Relaxed structures from a DFT study of an adlayer of CH3 on Al/Ir-terminated IrAl(110)

They can include metastable forms and reference structures, such as a clean host or a free molecule. Learned potentials proposed many of the starting structures, and made any amorphous part.

A slab (Al32C7H21Ir32), relaxed in rev-vdW-DF2 with the first 32 atoms held:
92
Lattice="10.4141 0 0 -3.4714 9.8185 0 0 0 22.5" pbc="T T F"
Ir 0.868 1.227 6
Al 3.471 1.227 6
Ir 6.075 1.227 6
Al 8.678 1.227 6
Al 0 3.682 6
Ir 2.603 3.682 6
Al 5.207 3.682 6
Ir 7.81 3.682 6
Ir -0.868 6.136 6
Al 1.736 6.136 6
Ir 4.339 6.136 6
Al 6.943 6.136 6
Al -1.736 8.591 6
Ir 0.868 8.591 6
Al 3.471 8.591 6
Ir 6.075 8.591 6
Al 0 0 8.126
Ir 2.603 0 8.126
Al 5.207 0 8.126
Ir 7.81 0 8.126
Ir -0.868 2.455 8.126
Al 1.736 2.455 8.126
Ir 4.339 2.455 8.126
Al 6.943 2.455 8.126
Al -1.736 4.909 8.126
Ir 0.868 4.909 8.126
Al 3.471 4.909 8.126
Ir 6.075 4.909 8.126
Ir -2.603 7.364 8.126
Al 0 7.364 8.126
Ir 2.603 7.364 8.126
Al 5.207 7.364 8.126
Ir 0.889 1.212 10.212
Ir 6.06 1.241 10.207
Ir 2.596 3.69 10.21
Ir 7.845 3.658 10.2
Ir -0.887 6.146 10.207
Ir 4.318 6.152 10.195
Ir 0.871 8.589 10.21
Ir 6.064 8.596 10.209
Al 3.473 1.231 10.325
Al 8.684 1.224 10.304
Al 0.005 3.678 10.303
Al 5.211 3.69 10.272
Al 1.724 6.14 10.307
Al 6.936 6.13 10.271
Al -1.74 8.589 10.324
Al 3.464 8.6 10.307
Ir 6.053 4.925 12.255
Ir 2.592 0.008 12.432
Al 5.202 0.016 12.404
Ir 7.82 0.004 12.388
Ir -0.863 2.453 12.39
Al 1.755 2.461 12.416
Ir 4.385 2.508 12.412
Al 6.96 2.47 12.424
Ir 0.868 4.899 12.386
Al 3.455 4.924 12.422
Al 8.669 4.888 12.424
Ir 7.775 7.303 12.411
Al -0.018 7.364 12.404
Ir 2.577 7.381 12.401
Al 5.187 7.374 12.421
Al 6.944 9.799 12.415
C 7.386 0.349 14.49
C -0.316 2.072 14.463
C 0.375 5.207 14.482
C 2.96 7.107 14.523
C 4.419 2.742 14.572
C 7.55 7.204 14.57
C -0.632 9.652 14.575
H -0.359 1.017 14.778
H 7.443 1.401 14.808
H 0.667 2.461 14.774
H -0.603 4.81 14.796
H 0.43 6.253 14.818
H 2.947 9.769 14.827
H 3.796 0.242 14.923
H 4.789 3.729 14.883
H 2.898 6.061 14.854
H 6.739 6.53 14.88
H 3.928 7.506 14.855
H -0.715 8.617 14.925
H 5.085 1.989 15.017
H 3.415 2.594 14.992
H 1.141 4.649 15.04
H -1.936 6.825 15.02
H 7.357 8.202 14.987
H 4.697 9.624 15.041
H 2.039 0.411 15.062
H 9.342 2.611 15.05
H 2.175 7.665 15.056

A slab (Al32C7H21Ir32), relaxed in rev-vdW-DF2 with the first 32 atoms held:
92
Lattice="10.4141 0 0 -3.4714 9.8185 0 0 0 22.5" pbc="T T F"
Ir 0.868 1.227 6
Al 3.471 1.227 6
Ir 6.075 1.227 6
Al 8.678 1.227 6
Al 0 3.682 6
Ir 2.603 3.682 6
Al 5.207 3.682 6
Ir 7.81 3.682 6
Ir -0.868 6.136 6
Al 1.736 6.136 6
Ir 4.339 6.136 6
Al 6.943 6.136 6
Al -1.736 8.591 6
Ir 0.868 8.591 6
Al 3.471 8.591 6
Ir 6.075 8.591 6
Al 0 0 8.126
Ir 2.603 0 8.126
Al 5.207 0 8.126
Ir 7.81 0 8.126
Ir -0.868 2.455 8.126
Al 1.736 2.455 8.126
Ir 4.339 2.455 8.126
Al 6.943 2.455 8.126
Al -1.736 4.909 8.126
Ir 0.868 4.909 8.126
Al 3.471 4.909 8.126
Ir 6.075 4.909 8.126
Ir -2.603 7.364 8.126
Al 0 7.364 8.126
Ir 2.603 7.364 8.126
Al 5.207 7.364 8.126
Ir 0.883 1.217 10.212
Ir 6.064 1.237 10.207
Ir 2.601 3.687 10.211
Ir 7.846 3.657 10.198
Ir -0.881 6.143 10.207
Ir 4.323 6.148 10.197
Ir 0.862 8.595 10.214
Ir 6.069 8.592 10.211
Al 3.473 1.233 10.326
Al 8.684 1.222 10.303
Al 0.007 3.678 10.303
Al 5.212 3.689 10.271
Al 1.728 6.144 10.304
Al 6.938 6.129 10.271
Al -1.74 8.588 10.326
Al 3.462 8.596 10.304
Ir 6.059 4.92 12.254
Ir 2.595 0.006 12.44
Al 5.196 0.014 12.414
Ir 7.812 -0.001 12.388
Ir -0.863 2.451 12.394
Al 1.755 2.467 12.412
Ir 4.382 2.515 12.414
Al 6.961 2.466 12.412
Ir 0.869 4.908 12.388
Al 3.458 4.927 12.423
Al 8.674 4.888 12.412
Ir 7.767 7.303 12.414
Al -0.017 7.37 12.414
Ir 2.576 7.384 12.388
Al 5.186 7.37 12.423
Al 6.937 9.796 12.412
C 7.389 0.296 14.498
C -0.37 2.103 14.48
C 0.449 5.207 14.498
C 3.116 7.002 14.467
C 2.485 0.084 14.595
C 4.613 2.633 14.571
C 7.737 7.044 14.571
H 9.997 1.052 14.802
H 7.426 1.343 14.831
H 0.604 2.499 14.803
H -0.525 4.822 14.831
H 3.075 5.946 14.778
H 0.527 6.252 14.83
H 4.098 7.39 14.778
H 2.959 9.692 14.83
H 5.402 3.335 14.876
H 7.339 6.066 14.876
H 2.574 1.109 14.97
H 4.836 1.647 14.999
H 9.272 2.646 15.043
H 3.671 2.989 15.013
H 1.223 4.639 15.036
H -1.674 7.164 14.998
H 7.086 7.812 15.014
H -0.157 9.32 15.026
H -1.92 9.472 14.969
H 4.711 9.574 15.036
H 2.358 7.538 15.058

A slab (Al32C7H21Ir32), relaxed in rev-vdW-DF2 with the first 32 atoms held:
92
Lattice="10.4141 0 0 -3.4714 9.8185 0 0 0 22.5" pbc="T T F"
Ir 0.868 1.227 6
Al 3.471 1.227 6
Ir 6.075 1.227 6
Al 8.678 1.227 6
Al 0 3.682 6
Ir 2.603 3.682 6
Al 5.207 3.682 6
Ir 7.81 3.682 6
Ir -0.868 6.136 6
Al 1.736 6.136 6
Ir 4.339 6.136 6
Al 6.943 6.136 6
Al -1.736 8.591 6
Ir 0.868 8.591 6
Al 3.471 8.591 6
Ir 6.075 8.591 6
Al 0 0 8.126
Ir 2.603 0 8.126
Al 5.207 0 8.126
Ir 7.81 0 8.126
Ir -0.868 2.455 8.126
Al 1.736 2.455 8.126
Ir 4.339 2.455 8.126
Al 6.943 2.455 8.126
Al -1.736 4.909 8.126
Ir 0.868 4.909 8.126
Al 3.471 4.909 8.126
Ir 6.075 4.909 8.126
Ir -2.603 7.364 8.126
Al 0 7.364 8.126
Ir 2.603 7.364 8.126
Al 5.207 7.364 8.126
Ir 0.902 1.203 10.2
Ir 6.067 1.236 10.21
Ir 2.585 3.692 10.207
Ir 7.789 3.697 10.195
Ir -0.878 6.141 10.21
Ir 4.342 6.135 10.21
Ir 0.889 8.576 10.212
Ir 6.059 8.606 10.207
Al 3.476 1.224 10.304
Al 8.682 1.236 10.272
Al -0.007 3.675 10.272
Al 5.196 3.686 10.307
Al 1.732 6.134 10.324
Al 6.935 6.146 10.307
Al -1.731 8.588 10.304
Al 3.472 8.596 10.324
Ir 9.524 2.47 12.254
Al 0.018 0.015 12.424
Al 5.226 0.006 12.415
Ir 7.857 0.053 12.411
Al 1.727 2.433 12.424
Ir 4.34 2.445 12.387
Al 6.926 2.47 12.421
Ir 0.833 4.848 12.411
Al 3.454 4.909 12.405
Ir 6.049 4.928 12.401
Al 8.659 4.919 12.422
Al 0.001 7.344 12.415
Ir -2.594 7.367 12.387
Ir 2.592 7.372 12.433
Al 5.202 7.38 12.405
Ir -0.863 9.815 12.39
C 3.855 2.748 14.485
C 6.43 4.661 14.524
C 7.366 7.728 14.483
C -0.33 9.437 14.467
C 7.871 0.302 14.571
C 0.614 4.741 14.571
C 2.827 7.204 14.577
H 4.121 0.011 14.783
H 2.881 2.347 14.801
H 3.907 3.794 14.82
H 6.398 7.328 14.818
H -0.372 8.382 14.781
H -2.998 8.782 14.797
H 8.238 1.291 14.879
H 6.373 3.615 14.857
H -0.192 4.061 14.88
H 7.396 5.065 14.856
H 2.758 6.168 14.927
H 3.776 7.627 14.928
H 2.379 0.155 15.05
H 6.865 0.154 14.986
H 4.626 2.194 15.041
H 1.546 4.368 15.019
H 0.413 5.737 14.989
H -2.267 7.191 15.041
H 5.065 9.371 15.022
H 5.642 5.216 15.056
H 2.015 7.769 15.06

A slab (Al32C7H21Ir32), relaxed in rev-vdW-DF2 with the first 32 atoms held:
92
Lattice="10.4141 0 0 -3.4714 9.8185 0 0 0 22.5" pbc="T T F"
Ir 0.868 1.227 6
Al 3.471 1.227 6
Ir 6.075 1.227 6
Al 8.678 1.227 6
Al 0 3.682 6
Ir 2.603 3.682 6
Al 5.207 3.682 6
Ir 7.81 3.682 6
Ir -0.868 6.136 6
Al 1.736 6.136 6
Ir 4.339 6.136 6
Al 6.943 6.136 6
Al -1.736 8.591 6
Ir 0.868 8.591 6
Al 3.471 8.591 6
Ir 6.075 8.591 6
Al 0 0 8.126
Ir 2.603 0 8.126
Al 5.207 0 8.126
Ir 7.81 0 8.126
Ir -0.868 2.455 8.126
Al 1.736 2.455 8.126
Ir 4.339 2.455 8.126
Al 6.943 2.455 8.126
Al -1.736 4.909 8.126
Ir 0.868 4.909 8.126
Al 3.471 4.909 8.126
Ir 6.075 4.909 8.126
Ir -2.603 7.364 8.126
Al 0 7.364 8.126
Ir 2.603 7.364 8.126
Al 5.207 7.364 8.126
Ir 0.889 1.212 10.212
Ir 6.059 1.242 10.207
Ir 2.596 3.691 10.21
Ir 7.844 3.658 10.2
Ir -0.887 6.146 10.207
Ir 4.317 6.152 10.196
Ir 0.87 8.589 10.21
Ir 6.064 8.595 10.21
Al 3.472 1.232 10.324
Al 8.683 1.224 10.304
Al 0.005 3.678 10.303
Al 5.21 3.691 10.272
Al 1.724 6.14 10.307
Al 6.936 6.13 10.272
Al -1.74 8.589 10.324
Al 3.464 8.601 10.307
Ir 6.054 4.924 12.255
Ir 2.593 0.008 12.432
Al 5.202 0.016 12.405
Ir 7.821 0.003 12.387
Ir -0.863 2.451 12.39
Al 1.755 2.46 12.415
Ir 4.386 2.507 12.411
Al 6.96 2.47 12.425
Ir 0.868 4.898 12.387
Al 3.456 4.924 12.422
Al 8.67 4.887 12.424
Ir 7.776 7.303 12.411
Al -0.017 7.363 12.405
Ir 2.578 7.382 12.402
Al 5.188 7.374 12.422
Al 6.944 9.798 12.415
C 7.366 0.367 14.483
C -0.327 2.071 14.466
C 0.376 5.203 14.483
C 2.945 7.123 14.528
C 4.398 2.755 14.571
C 7.553 7.203 14.571
C -0.636 9.656 14.576
H 10.046 1.016 14.78
H 7.419 1.421 14.796
H 0.653 2.464 14.781
H -0.599 4.801 14.797
H 0.427 6.249 14.819
H 2.926 9.788 14.817
H 3.788 0.251 14.926
H 4.759 3.746 14.88
H 2.885 6.078 14.863
H 6.742 6.529 14.88
H 3.91 7.528 14.862
H -0.713 8.62 14.926
H 5.066 2.009 15.022
H 3.392 2.603 14.986
H 1.145 4.649 15.041
H -1.933 6.824 15.02
H 7.36 8.201 14.987
H 4.675 9.647 15.041
H 2.03 0.409 15.061
H 9.326 2.608 15.05
H 2.156 7.681 15.055

A slab (Al32C8H24Ir32), relaxed in rev-vdW-DF2 with the first 32 atoms held:
96
Lattice="10.4141 0 0 -3.4714 9.8185 0 0 0 22.5" pbc="T T F"
Ir 0.868 1.227 6
Al 3.471 1.227 6
Ir 6.075 1.227 6
Al 8.678 1.227 6
Al 0 3.682 6
Ir 2.603 3.682 6
Al 5.207 3.682 6
Ir 7.81 3.682 6
Ir -0.868 6.136 6
Al 1.736 6.136 6
Ir 4.339 6.136 6
Al 6.943 6.136 6
Al -1.736 8.591 6
Ir 0.868 8.591 6
Al 3.471 8.591 6
Ir 6.075 8.591 6
Al 0 0 8.126
Ir 2.603 0 8.126
Al 5.207 0 8.126
Ir 7.81 0 8.126
Ir -0.868 2.455 8.126
Al 1.736 2.455 8.126
Ir 4.339 2.455 8.126
Al 6.943 2.455 8.126
Al -1.736 4.909 8.126
Ir 0.868 4.909 8.126
Al 3.471 4.909 8.126
Ir 6.075 4.909 8.126
Ir -2.603 7.364 8.126
Al 0 7.364 8.126
Ir 2.603 7.364 8.126
Al 5.207 7.364 8.126
Ir 0.849 1.24 10.207
Ir 6.09 1.217 10.207
Ir 2.619 3.671 10.207
Ir 7.792 3.695 10.207
Ir -0.853 6.126 10.207
Ir 4.321 6.15 10.207
Ir 0.849 8.604 10.207
Ir 6.09 8.581 10.207
Al 3.469 1.227 10.305
Al 8.678 1.229 10.305
Al -0.002 3.681 10.305
Al 5.207 3.684 10.305
Al 1.736 6.138 10.305
Al 6.941 6.136 10.305
Al -1.736 8.593 10.305
Al 3.469 8.591 10.305
Ir 7.806 0.003 12.399
Ir -0.854 2.445 12.394
Al 1.739 2.451 12.407
Ir 4.335 2.458 12.399
Al 6.947 2.453 12.407
Al -1.733 4.906 12.407
Ir 0.863 4.912 12.399
Al 3.476 4.907 12.407
Ir 6.089 4.899 12.394
Al 0.004 7.362 12.407
Ir 2.618 7.354 12.394
Al 5.21 7.36 12.407
Ir 7.806 7.367 12.399
Al -3.467 9.817 12.407
Ir -0.854 9.808 12.394
Al 1.739 9.815 12.407
C 2.145 0.323 14.492
C 4.717 2.187 14.52
C 9.088 2.778 14.492
C 1.244 4.643 14.521
C 5.617 5.233 14.492
C -2.227 7.097 14.52
C 2.145 7.687 14.492
C 4.715 9.553 14.521
H 2.195 1.374 14.814
H 8.115 2.381 14.814
H -1.277 3.829 14.813
H 4.643 4.837 14.813
H 5.667 6.283 14.814
H 1.171 7.291 14.813
H 2.196 8.738 14.814
H -2.3 9.745 14.814
H 9.151 0.14 14.855
H 4.655 1.143 14.854
H 5.682 2.592 14.854
H 1.183 3.599 14.855
H 2.209 5.049 14.855
H 8.126 6.052 14.854
H -1.262 7.501 14.854
H 4.654 8.508 14.855
H 7.4 7.654 15.05
H 7.399 0.291 15.05
H -0.553 2.234 15.056
H 3.93 2.745 15.05
H 6.388 4.686 15.056
H 0.456 5.2 15.05
H 2.916 7.141 15.056
H -0.555 9.595 15.056

A slab (Al32C8H24Ir32), relaxed in rev-vdW-DF2 with the first 32 atoms held:
96
Lattice="10.4141 0 0 -3.4714 9.8185 0 0 0 22.5" pbc="T T F"
Ir 0.868 1.227 6
Al 3.471 1.227 6
Ir 6.075 1.227 6
Al 8.678 1.227 6
Al 0 3.682 6
Ir 2.603 3.682 6
Al 5.207 3.682 6
Ir 7.81 3.682 6
Ir -0.868 6.136 6
Al 1.736 6.136 6
Ir 4.339 6.136 6
Al 6.943 6.136 6
Al -1.736 8.591 6
Ir 0.868 8.591 6
Al 3.471 8.591 6
Ir 6.075 8.591 6
Al 0 0 8.126
Ir 2.603 0 8.126
Al 5.207 0 8.126
Ir 7.81 0 8.126
Ir -0.868 2.455 8.126
Al 1.736 2.455 8.126
Ir 4.339 2.455 8.126
Al 6.943 2.455 8.126
Al -1.736 4.909 8.126
Ir 0.868 4.909 8.126
Al 3.471 4.909 8.126
Ir 6.075 4.909 8.126
Ir -2.603 7.364 8.126
Al 0 7.364 8.126
Ir 2.603 7.364 8.126
Al 5.207 7.364 8.126
Ir 0.866 1.229 10.21
Ir 6.073 1.229 10.21
Ir 2.608 3.679 10.206
Ir 7.815 3.678 10.206
Ir -0.87 6.138 10.21
Ir 4.337 6.138 10.21
Ir 0.873 8.588 10.206
Ir 6.08 8.588 10.206
Al 3.468 1.224 10.303
Al 8.674 1.224 10.303
Al 0.002 3.686 10.303
Al 5.209 3.687 10.303
Al 1.732 6.133 10.303
Al 6.939 6.133 10.303
Al -1.734 8.596 10.303
Al 3.473 8.595 10.303
Al -0.006 0.023 12.408
Ir 2.587 0.011 12.394
Al 5.202 0.023 12.408
Ir 7.795 0.011 12.394
Al 1.712 2.452 12.408
Ir 4.319 2.469 12.402
Al 6.919 2.452 12.408
Ir 9.526 2.469 12.401
Al -1.741 4.932 12.408
Ir 0.852 4.92 12.394
Al 3.466 4.932 12.408
Ir 6.059 4.92 12.395
Al -0.023 7.361 12.408
Ir 2.584 7.378 12.402
Al 5.184 7.361 12.408
Ir 7.79 7.378 12.401
C 4.07 2.643 14.541
C 9.274 2.647 14.541
C 1.338 4.577 14.478
C 6.541 4.579 14.48
C 2.335 7.554 14.541
C 7.54 7.555 14.541
C -0.397 9.484 14.477
C 4.808 9.488 14.479
H 4.045 0.064 14.801
H 9.25 0.067 14.803
H 1.286 3.529 14.802
H 6.49 3.531 14.803
H 2.309 4.974 14.801
H 7.511 4.977 14.804
H -0.447 8.436 14.8
H 4.756 8.44 14.803
H 3.122 2.226 14.897
H 8.325 2.232 14.896
H -1.063 3.68 14.896
H 4.145 3.677 14.897
H 1.386 7.137 14.897
H 6.591 7.139 14.897
H -2.798 8.588 14.897
H 2.411 8.587 14.897
H 2.302 0.211 15.039
H 7.507 0.216 15.038
H -0.331 2.075 15.018
H 4.88 2.072 15.018
H 0.566 5.124 15.038
H 5.768 5.124 15.039
H -2.065 6.982 15.018
H 3.145 6.982 15.018

A slab (Al32C8H24Ir32), relaxed in rev-vdW-DF2 with the first 32 atoms held:
96
Lattice="10.4141 0 0 -3.4714 9.8185 0 0 0 22.5" pbc="T T F"
Ir 0.868 1.227 6
Al 3.471 1.227 6
Ir 6.075 1.227 6
Al 8.678 1.227 6
Al 0 3.682 6
Ir 2.603 3.682 6
Al 5.207 3.682 6
Ir 7.81 3.682 6
Ir -0.868 6.136 6
Al 1.736 6.136 6
Ir 4.339 6.136 6
Al 6.943 6.136 6
Al -1.736 8.591 6
Ir 0.868 8.591 6
Al 3.471 8.591 6
Ir 6.075 8.591 6
Al 0 0 8.126
Ir 2.603 0 8.126
Al 5.207 0 8.126
Ir 7.81 0 8.126
Ir -0.868 2.455 8.126
Al 1.736 2.455 8.126
Ir 4.339 2.455 8.126
Al 6.943 2.455 8.126
Al -1.736 4.909 8.126
Ir 0.868 4.909 8.126
Al 3.471 4.909 8.126
Ir 6.075 4.909 8.126
Ir -2.603 7.364 8.126
Al 0 7.364 8.126
Ir 2.603 7.364 8.126
Al 5.207 7.364 8.126
Ir 0.851 1.24 10.207
Ir 6.091 1.216 10.207
Ir 2.62 3.67 10.207
Ir 7.793 3.694 10.207
Ir -0.852 6.125 10.207
Ir 4.322 6.149 10.207
Ir 0.851 8.603 10.207
Ir 6.091 8.58 10.207
Al 3.471 1.228 10.305
Al 8.678 1.228 10.305
Al 0 3.683 10.305
Al 5.207 3.682 10.305
Al 1.735 6.136 10.305
Al 6.942 6.137 10.305
Al -1.736 8.591 10.305
Al 3.471 8.591 10.305
Al 0 0 12.407
Al 5.207 0 12.407
Ir 7.801 0.007 12.397
Ir -0.859 2.448 12.396
Al 1.735 2.455 12.407
Ir 4.33 2.462 12.396
Al 6.942 2.455 12.407
Al -1.736 4.909 12.406
Ir 0.858 4.916 12.397
Al 3.471 4.91 12.407
Ir 6.084 4.902 12.396
Al 0 7.364 12.407
Ir 2.613 7.357 12.396
Al 5.207 7.364 12.407
Ir 7.801 7.37 12.397
Ir -0.858 9.812 12.396
C 2.181 0.299 14.505
C 4.751 2.164 14.508
C 9.121 2.756 14.505
C 1.279 4.618 14.508
C 5.65 5.209 14.504
C -2.193 7.073 14.509
C 2.18 7.663 14.505
C 4.749 9.529 14.509
H 9.189 0.113 14.837
H 4.696 1.117 14.836
H 2.236 1.347 14.832
H 8.151 2.356 14.832
H 5.72 2.566 14.837
H 1.222 3.571 14.836
H -1.239 3.804 14.831
H 4.68 4.809 14.831
H 2.246 5.021 14.838
H 8.163 6.027 14.838
H 5.704 6.257 14.831
H 1.21 7.261 14.832
H -1.224 7.474 14.837
H 4.693 8.482 14.838
H 2.233 8.711 14.832
H -2.261 9.719 14.832
H 7.44 0.263 15.053
H -0.514 2.206 15.054
H 3.97 2.715 15.052
H 6.428 4.659 15.053
H 0.497 5.17 15.052
H 2.959 7.113 15.054
H 7.441 7.628 15.053
H -0.513 9.566 15.054

A slab (Al32C8H24Ir32), relaxed in rev-vdW-DF2 with the first 32 atoms held:
96
Lattice="10.4141 0 0 -3.4714 9.8185 0 0 0 22.5" pbc="T T F"
Ir 0.868 1.227 6
Al 3.471 1.227 6
Ir 6.075 1.227 6
Al 8.678 1.227 6
Al 0 3.682 6
Ir 2.603 3.682 6
Al 5.207 3.682 6
Ir 7.81 3.682 6
Ir -0.868 6.136 6
Al 1.736 6.136 6
Ir 4.339 6.136 6
Al 6.943 6.136 6
Al -1.736 8.591 6
Ir 0.868 8.591 6
Al 3.471 8.591 6
Ir 6.075 8.591 6
Al 0 0 8.126
Ir 2.603 0 8.126
Al 5.207 0 8.126
Ir 7.81 0 8.126
Ir -0.868 2.455 8.126
Al 1.736 2.455 8.126
Ir 4.339 2.455 8.126
Al 6.943 2.455 8.126
Al -1.736 4.909 8.126
Ir 0.868 4.909 8.126
Al 3.471 4.909 8.126
Ir 6.075 4.909 8.126
Ir -2.603 7.364 8.126
Al 0 7.364 8.126
Ir 2.603 7.364 8.126
Al 5.207 7.364 8.126
Ir 0.885 1.215 10.207
Ir 6.058 1.239 10.207
Ir 2.587 3.694 10.207
Ir 7.828 3.67 10.207
Ir -0.885 6.148 10.207
Ir 4.356 6.125 10.207
Ir 0.885 8.579 10.207
Ir 6.058 8.603 10.207
Al 3.471 1.226 10.305
Al 8.679 1.228 10.305
Al 0 3.681 10.305
Al 5.208 3.683 10.305
Al 1.736 6.137 10.305
Al 6.942 6.136 10.305
Al -1.735 8.592 10.305
Al 3.471 8.59 10.305
Al -0.001 0 12.407
Ir 2.593 0.007 12.397
Al 5.206 0.001 12.407
Ir 4.347 2.448 12.396
Al 1.735 2.455 12.407
Al 6.942 2.455 12.407
Ir 9.536 2.462 12.397
Al -1.736 4.91 12.407
Ir 0.876 4.903 12.396
Al 3.47 4.91 12.407
Ir 6.064 4.917 12.397
Ir -2.595 7.358 12.396
Al -0.001 7.364 12.407
Ir 2.593 7.371 12.397
Al 5.206 7.364 12.407
Ir 4.347 9.812 12.396
C 7.393 0.294 14.506
C -0.451 2.159 14.507
C 3.923 2.747 14.507
C 6.493 4.612 14.506
C 0.449 5.205 14.506
C 3.02 7.067 14.507
C 7.395 7.657 14.507
C -0.448 9.521 14.506
H 3.994 0.1 14.834
H 9.912 1.111 14.835
H 7.448 1.342 14.834
H 2.953 2.349 14.834
H 0.517 2.563 14.836
H 6.44 3.565 14.835
H 3.982 3.794 14.835
H -0.52 4.802 14.833
H 7.463 5.014 14.835
H 2.966 6.019 14.835
H 0.503 6.252 14.833
H 6.426 7.256 14.834
H 3.989 7.468 14.836
H -0.505 8.473 14.834
H -2.962 8.704 14.835
H 2.954 9.709 14.834
H 2.247 0.256 15.054
H 4.701 2.193 15.053
H 9.182 2.707 15.055
H 1.229 4.655 15.053
H 5.713 5.162 15.055
H -2.24 7.105 15.053
H 2.24 7.618 15.055
H 4.702 9.563 15.053

A slab (Al32C9H27Ir32), relaxed in rev-vdW-DF2 with the first 32 atoms held:
100
Lattice="10.4141 0 0 -3.4714 9.8185 0 0 0 22.5" pbc="T T F"
Ir 0.868 1.227 6
Al 3.471 1.227 6
Ir 6.075 1.227 6
Al 8.678 1.227 6
Al 0 3.682 6
Ir 2.603 3.682 6
Al 5.207 3.682 6
Ir 7.81 3.682 6
Ir -0.868 6.136 6
Al 1.736 6.136 6
Ir 4.339 6.136 6
Al 6.943 6.136 6
Al -1.736 8.591 6
Ir 0.868 8.591 6
Al 3.471 8.591 6
Ir 6.075 8.591 6
Al 0 0 8.126
Ir 2.603 0 8.126
Al 5.207 0 8.126
Ir 7.81 0 8.126
Ir -0.868 2.455 8.126
Al 1.736 2.455 8.126
Ir 4.339 2.455 8.126
Al 6.943 2.455 8.126
Al -1.736 4.909 8.126
Ir 0.868 4.909 8.126
Al 3.471 4.909 8.126
Ir 6.075 4.909 8.126
Ir -2.603 7.364 8.126
Al 0 7.364 8.126
Ir 2.603 7.364 8.126
Al 5.207 7.364 8.126
Ir 0.856 1.239 10.203
Ir 6.108 1.202 10.194
Ir 7.805 3.691 10.206
Ir 4.322 6.145 10.196
Ir 0.861 8.591 10.21
Ir 6.078 8.59 10.187
Al 3.483 1.222 10.29
Al 8.683 1.23 10.291
Al 0.004 3.698 10.326
Ir 2.599 3.678 10.254
Al 5.216 3.675 10.282
Ir -0.857 6.133 10.257
Al 1.721 6.122 10.327
Al 6.932 6.137 10.294
Al -1.738 8.603 10.301
Al 3.469 8.585 10.292
Ir 4.375 2.444 12.345
Al -0.003 0.017 12.387
Ir 2.62 0.021 12.403
Ir 7.801 0.004 12.371
Al 1.723 2.425 12.39
Ir 9.538 2.449 12.406
Al 6.951 2.451 12.404
Al 3.507 4.932 12.36
Ir 6.07 4.886 12.385
Al 8.635 4.905 12.386
Al -0.006 7.399 12.396
Ir 2.609 7.355 12.41
Al 5.195 7.365 12.377
Ir 7.752 7.4 12.378
Al 1.74 9.804 12.407
Ir 0.874 4.886 12.525
H 2.606 3.175 14.247
C -0.2 5.753 14.242
C 1.852 3.984 14.306
C 5.055 1.986 14.38
H -1.242 5.44 14.441
H -0.266 6.854 14.389
C 2.361 0.302 14.538
C 5.58 5.093 14.493
C 7.667 7.438 14.529
C 4.784 9.51 14.464
C 9.3 2.577 14.551
C 2.546 7.401 14.566
H 5.023 0.926 14.688
H 6.055 2.357 14.673
H 9.217 0.108 14.788
H 4.674 4.553 14.798
H 2.376 4.799 14.83
H 5.477 6.129 14.84
H 4.76 8.462 14.785
H 1.334 0.136 14.889
H 2.671 1.294 14.881
H 8.333 2.197 14.902
H -1.008 3.598 14.93
H 7.543 6.426 14.923
H -1.83 7.864 14.941
H 6.834 8.039 14.921
H 7.47 0.216 15.029
H -0.336 1.963 15.03
H 4.344 2.517 15.033
H 1.049 3.618 14.954
H 6.419 4.645 15.048
H 1.681 6.862 14.957
H 3.442 6.93 14.993
H 2.504 8.426 14.955
H 0.369 5.414 15.113
H -0.466 9.389 15.051

A slab (Al32C9H27Ir32), relaxed in rev-vdW-DF2 with the first 32 atoms held:
100
Lattice="10.4141 0 0 -3.4714 9.8185 0 0 0 22.5" pbc="T T F"
Ir 0.868 1.227 6
Al 3.471 1.227 6
Ir 6.075 1.227 6
Al 8.678 1.227 6
Al 0 3.682 6
Ir 2.603 3.682 6
Al 5.207 3.682 6
Ir 7.81 3.682 6
Ir -0.868 6.136 6
Al 1.736 6.136 6
Ir 4.339 6.136 6
Al 6.943 6.136 6
Al -1.736 8.591 6
Ir 0.868 8.591 6
Al 3.471 8.591 6
Ir 6.075 8.591 6
Al 0 0 8.126
Ir 2.603 0 8.126
Al 5.207 0 8.126
Ir 7.81 0 8.126
Ir -0.868 2.455 8.126
Al 1.736 2.455 8.126
Ir 4.339 2.455 8.126
Al 6.943 2.455 8.126
Al -1.736 4.909 8.126
Ir 0.868 4.909 8.126
Al 3.471 4.909 8.126
Ir 6.075 4.909 8.126
Ir -2.603 7.364 8.126
Al 0 7.364 8.126
Ir 2.603 7.364 8.126
Al 5.207 7.364 8.126
Ir 0.879 1.218 10.191
Ir 6.064 1.23 10.202
Ir 2.587 3.697 10.199
Ir 7.843 3.661 10.194
Ir -0.877 6.148 10.21
Ir 6.063 8.596 10.206
Al 3.471 1.238 10.292
Al 8.68 1.22 10.284
Al 0.003 3.682 10.289
Al 5.215 3.678 10.283
Al 1.742 6.147 10.328
Ir 4.343 6.144 10.251
Al 6.949 6.129 10.295
Al -1.743 8.592 10.307
Ir 0.877 8.575 10.253
Al 3.459 8.579 10.324
Al 5.205 0.046 12.376
Ir 7.808 0.014 12.396
Ir 2.575 0.055 12.385
Ir 9.526 2.447 12.353
Al 1.735 2.467 12.387
Ir 4.369 2.466 12.379
Al 6.948 2.455 12.403
Al -1.726 4.903 12.401
Ir 0.874 4.878 12.401
Al 3.465 4.865 12.371
Ir 6.09 4.884 12.352
Ir 7.807 7.348 12.411
Al -0.022 7.361 12.392
Al 5.229 7.38 12.401
Al 6.934 9.814 12.393
Ir 2.625 7.351 12.521
H 4.946 6.662 14.314
C 3.853 6.867 14.311
H 0.291 7.812 14.31
C 1.401 7.878 14.261
C -0.334 1.972 14.399
C 6.709 4.404 14.399
C 2.603 0.118 14.537
C 7.574 0.252 14.536
C 3.947 2.91 14.47
C 0.544 5.013 14.536
C 7.552 7.47 14.556
H 1.575 8.899 14.634
H 10.065 0.907 14.684
H 0.642 2.362 14.722
H 6.663 3.34 14.692
H 7.704 4.764 14.712
H 2.933 2.661 14.808
H 4.139 3.951 14.762
H 3.437 5.964 14.788
H 3.555 0.511 14.906
H 1.813 0.758 14.949
H 7.65 1.295 14.868
H -0.017 4.154 14.904
H -0.007 5.902 14.866
H 6.747 6.823 14.918
H 7.351 8.487 14.917
H 3.152 9.684 14.919
H 4.648 2.289 15.048
H 9.315 2.463 15.018
H 5.972 4.918 15.035
H 1.521 5.019 15.044
H -1.938 7.125 15.047
H 1.722 7.182 15.039
H 3.71 7.712 14.989
H -1.022 8.942 14.96
H 4.911 9.516 15.036
